Relaxed structures: In(101) on KCl(001) (rock salt structure)

The metal film is strained to fit the substrate, and the learned potential PET-MAD placed it. DFT then relaxed the substrate's upper half and the film's two nearest planes, with the rest of the film rigid.

The substrate's slab alone (18 Cl and 18 K atoms), relaxed in r2SCAN+rVV10:
36
Lattice="4.4089 8.8178 0 -8.8178 8.8178 0 0 0 28.8809" pbc="T T F"
Cl 0 0 5.5
K -2.203 2.204 5.518
Cl -4.409 4.409 5.5
Cl 0 4.409 5.5
K -6.612 6.613 5.518
K -2.203 6.613 5.518
K 2.206 6.613 5.518
Cl -4.409 8.818 5.5
Cl 0 8.818 5.5
K -6.612 11.022 5.518
K -2.203 11.022 5.518
Cl -4.409 13.227 5.5
K 0 0 8.635
Cl -2.204 2.204 8.635
K -4.409 4.409 8.635
K 0 4.409 8.635
Cl -6.613 6.613 8.635
Cl -2.204 6.613 8.635
Cl 2.204 6.613 8.635
K -4.409 8.818 8.635
K 0 8.818 8.635
Cl -6.613 11.022 8.635
Cl -2.204 11.022 8.635
K -4.409 13.227 8.635
Cl 0.001 0.003 11.831
K -2.206 2.214 11.782
Cl 0.011 4.398 11.767
K -6.589 6.62 11.78
K -2.195 6.606 11.786
K 2.194 6.606 11.782
Cl -4.409 8.821 11.766
Cl 0.021 8.811 11.771
K -6.613 11.017 11.775
K -2.185 10.989 11.77
Cl -0.011 13.219 11.795
Cl -4.388 13.209 11.862

The strained film alone (48 In atoms), relaxed in r2SCAN+rVV10:
48
Lattice="4.4089 8.8178 0 -8.8178 8.8178 0 0 0 28.8809" pbc="T T F"
In -0.096 0.751 15.403
In 1.316 3.704 15.426
In -0.507 6.588 15.422
In 2.822 6.623 15.441
In -3.761 6.786 15.411
In 0.989 9.505 15.427
In -5.57 9.646 15.416
In -2.258 9.711 15.439
In -4.16 12.599 15.401
In -0.845 12.671 15.399
In -2.67 15.543 15.442
In -2.002 3.645 15.451
In -3.645 4.763 18.042
In -2.154 7.697 18.047
In -7.328 10.554 18.046
In -4.003 10.618 18.047
In -0.669 10.646 18.043
In -2.554 13.53 18.048
In -0.375 4.647 18.058
In 1.104 7.578 18.056
In -5.471 7.662 18.058
In 2.593 10.51 18.052
In -5.865 13.488 18.056
In -4.393 16.446 18.057
In -0.21 2.754 20.614
In -5.354 5.694 20.614
In -2.047 5.694 20.614
In 1.259 5.694 20.614
In -7.191 8.633 20.614
In -3.885 8.633 20.614
In -0.578 8.633 20.614
In 2.729 8.633 20.614
In -5.722 11.572 20.614
In -2.415 11.572 20.614
In 0.892 11.572 20.614
In -4.252 14.511 20.614
In 0.079 0.7 23.313
In -1.758 3.639 23.313
In 1.548 3.639 23.313
In -3.596 6.578 23.313
In -0.289 6.578 23.313
In 3.018 6.578 23.313
In -5.433 9.517 23.313
In -2.126 9.517 23.313
In 1.181 9.517 23.313
In -3.963 12.457 23.313
In -0.656 12.457 23.313
In -2.493 15.396 23.313

The substrate's slab alone (18 Cl and 18 K atoms), relaxed in r2SCAN+rVV10:
36
Lattice="4.4089 8.8178 0 -8.8178 8.8178 0 0 0 28.8809" pbc="T T F"
Cl 0 0 5.5
K -2.203 2.204 5.518
Cl -4.409 4.409 5.5
Cl 0 4.409 5.5
K -6.612 6.613 5.518
K -2.203 6.613 5.518
K 2.206 6.613 5.518
Cl -4.409 8.818 5.5
Cl 0 8.818 5.5
K -6.612 11.022 5.518
K -2.203 11.022 5.518
Cl -4.409 13.227 5.5
K 0 0 8.635
Cl -2.204 2.204 8.635
K -4.409 4.409 8.635
K 0 4.409 8.635
Cl -6.613 6.613 8.635
Cl -2.204 6.613 8.635
Cl 2.204 6.613 8.635
K -4.409 8.818 8.635
K 0 8.818 8.635
Cl -6.613 11.022 8.635
Cl -2.204 11.022 8.635
K -4.409 13.227 8.635
K -2.205 2.204 11.749
K -6.614 6.613 11.749
K -2.205 6.613 11.749
K 2.204 6.613 11.749
K -6.614 11.022 11.749
K -2.205 11.022 11.749
Cl 0 0 11.773
Cl -4.409 4.409 11.773
Cl 0 4.409 11.773
Cl -4.409 8.818 11.773
Cl 0 8.818 11.773
Cl -4.409 13.227 11.773

The strained film alone (48 In atoms), relaxed in r2SCAN+rVV10:
48
Lattice="4.4089 8.8178 0 -8.8178 8.8178 0 0 0 28.8809" pbc="T T F"
In -0.125 0.88 14.202
In -1.962 3.819 14.202
In 1.345 3.819 14.202
In -3.799 6.758 14.202
In -0.492 6.758 14.202
In 2.814 6.758 14.202
In -5.636 9.698 14.202
In -2.329 9.698 14.202
In 0.977 9.698 14.202
In -4.166 12.637 14.202
In -0.86 12.637 14.202
In -2.697 15.576 14.202
In -1.744 1.771 16.834
In -3.581 4.71 16.834
In -0.275 4.71 16.834
In -5.418 7.65 16.834
In -2.112 7.65 16.834
In 1.195 7.65 16.834
In -7.256 10.589 16.834
In -3.949 10.589 16.834
In -0.642 10.589 16.834
In -5.786 13.528 16.834
In -2.479 13.528 16.834
In -4.316 16.468 16.834
In -0.009 2.677 19.397
In -5.153 5.617 19.397
In -1.846 5.617 19.397
In 1.461 5.617 19.397
In -6.99 8.556 19.397
In -3.683 8.556 19.397
In -0.376 8.556 19.397
In 2.93 8.556 19.397
In -5.52 11.495 19.397
In -2.213 11.495 19.397
In 1.093 11.495 19.397
In -4.05 14.434 19.397
In 0.28 0.623 22.096
In -1.557 3.562 22.096
In 1.75 3.562 22.096
In -3.394 6.501 22.096
In -0.087 6.501 22.096
In 3.219 6.501 22.096
In -5.231 9.44 22.096
In -1.924 9.44 22.096
In 1.382 9.44 22.096
In -3.761 12.38 22.096
In -0.455 12.38 22.096
In -2.292 15.319 22.096
